Relaxed structures from a DFT study of ZrF4 adsorbed on hydroxylated α-Al2O3(0001), with 15.3 bridging OH per nm²

They can include metastable forms and reference structures, such as a clean host or a free molecule. Learned potentials proposed many of the starting structures, and made any amorphous part.

The free adsorbate (4 F and 1 Zr atoms), relaxed in r2SCAN+rVV10:
5
pbc="F F F"
Zr 0 0 0
F -1.822 -0.478 0.229
F 0.679 0.701 1.627
F 0.144 1.313 -1.363
F 0.999 -1.536 -0.493

A slab (49 Al, 4 F, 21 H, 84 O and 1 Zr atoms), relaxed in r2SCAN+rVV10 with the first 35 atoms held:
159
Lattice="12.5758 0 0 -6.2879 10.891 0 0 0 28" pbc="T T F"
Al 0.001 0 5
Al 8.085 1.556 5
Al 3.594 3.112 5
Al -0.897 4.668 5
Al 7.187 6.224 5
Al 2.696 7.78 5
Al -1.796 9.335 5
O 11.002 0.59 5.137
O 1.299 1.069 5.137
O 3.871 1.453 5.137
O 6.511 2.146 5.137
O 9.383 2.625 5.137
O -0.621 3.009 5.137
O 2.019 3.702 5.137
O 4.892 4.181 5.137
O 7.464 4.565 5.137
O -2.472 5.258 5.137
O 0.401 5.737 5.137
O 2.972 6.121 5.137
O 5.612 6.814 5.137
O -4.091 7.293 5.137
O -1.519 7.677 5.137
O 1.121 8.369 5.137
O 3.994 8.848 5.137
O 6.565 9.233 5.137
O -3.37 9.925 5.137
O -0.498 10.404 5.137
O 2.074 10.789 5.137
Al 5.391 1.038 6.002
Al 0.899 2.594 6.002
Al 8.984 4.149 6.002
Al 4.492 5.705 6.002
Al 0.001 7.261 6.002
Al -4.49 8.817 6.002
Al 3.594 10.373 6.002
Al 2.696 0.515 6.278
Al 10.778 2.075 6.282
Al 6.292 3.632 6.281
Al 1.795 5.191 6.277
Al -2.695 6.742 6.281
Al 5.391 8.299 6.284
Al 0.9 9.854 6.283
O 4.275 0.066 7.282
O 6.79 0.56 7.279
O 9.602 0.934 7.283
O -0.214 1.622 7.285
O 2.295 2.119 7.272
O 5.105 2.487 7.275
O 7.869 3.174 7.283
O 10.383 3.669 7.277
O 0.611 4.046 7.275
O 3.373 4.737 7.273
O 5.889 5.225 7.279
O 8.697 5.597 7.28
O -1.114 6.291 7.276
O 1.402 6.784 7.28
O 4.208 7.157 7.282
O 6.971 7.843 7.283
O -3.092 8.335 7.275
O -0.282 8.712 7.278
O 2.483 9.403 7.282
O 4.996 9.896 7.284
O -4.774 10.268 7.278
Al 3.592 3.118 8.111
Al -0.904 4.672 8.143
Al 8.088 1.553 8.158
Al 7.188 6.217 8.161
Al 2.698 7.785 8.159
Al -1.794 9.328 8.153
Al -6.281 10.888 8.157
Al 5.393 1.031 8.612
Al 0.886 2.598 8.599
Al 8.975 4.147 8.62
Al 4.496 5.713 8.612
Al 0.001 7.273 8.613
Al -4.494 8.8 8.61
Al 3.599 10.378 8.623
O 4.696 4.07 9.449
O 8.366 0.126 9.469
O 11.199 0.483 9.486
O 1.129 0.967 9.462
O 3.842 1.67 9.451
O 6.687 2.034 9.468
O 9.204 2.522 9.477
O -0.616 3.239 9.471
O 2.183 3.614 9.461
O 7.451 4.779 9.472
O -2.287 5.143 9.461
O 0.214 5.637 9.457
O 2.98 6.343 9.469
O 5.8 6.7 9.468
O 8.3 7.175 9.466
O -1.519 7.898 9.464
O 1.315 8.261 9.469
O 3.819 8.744 9.473
O 6.574 9.455 9.474
O -3.185 9.796 9.455
O -0.681 10.294 9.462
Al 2.705 0.469 10.363
Al 10.784 2.077 10.419
Al 6.281 3.616 10.422
Al 1.79 5.231 10.367
Al -2.694 6.739 10.397
Al 5.401 8.286 10.409
Al 0.905 9.856 10.404
Al 3.59 3.11 10.627
Al 8.064 1.577 10.731
Al -0.919 4.677 10.702
Al 7.161 6.223 10.739
Al 2.693 7.816 10.743
Al -1.808 9.36 10.732
Al 6.278 10.883 10.734
H 1.394 2.198 11.358
O -0.353 1.559 11.547
O 4.046 0.011 11.583
O 6.923 0.451 11.59
O 9.601 1.118 11.6
O 2.339 2.11 11.624
O 5.059 2.648 11.562
O 7.647 3.091 11.629
O -2.008 3.558 11.632
O 3.136 4.576 11.643
O 6 5.104 11.594
O 8.71 5.755 11.567
O -1.31 6.204 11.61
O 1.573 6.681 11.598
H -0.587 6.854 11.63
O 4.225 7.316 11.574
O 6.774 7.751 11.63
O -2.948 8.228 11.596
O -0.275 8.881 11.573
O 2.274 9.332 11.631
O 5.157 9.767 11.625
O -4.747 10.483 11.584
H 4.774 0.648 11.672
H 8.378 3.729 11.67
O 0.64 4.318 11.662
H 7.539 8.349 11.669
H 3.013 9.96 11.685
H 3.901 5.163 11.8
H 0.516 4.93 12.405
H 7.22 0.221 12.473
H 9.691 1.421 12.504
H -0.275 1.82 12.482
H 5.097 2.912 12.492
H -1.643 3.403 12.51
H 6.229 4.859 12.494
H 8.881 5.95 12.488
H 1.807 6.451 12.507
H 4.385 7.517 12.496
H -2.635 7.987 12.47
H -0.095 9.083 12.491
H 5.52 9.487 12.469
H -4.509 10.76 12.473
Zr 2.202 3.344 13.454
F 0.264 2.779 13.774
F 4.089 3.735 13.938
F 1.651 5.152 14.049
F 2.516 1.756 14.505
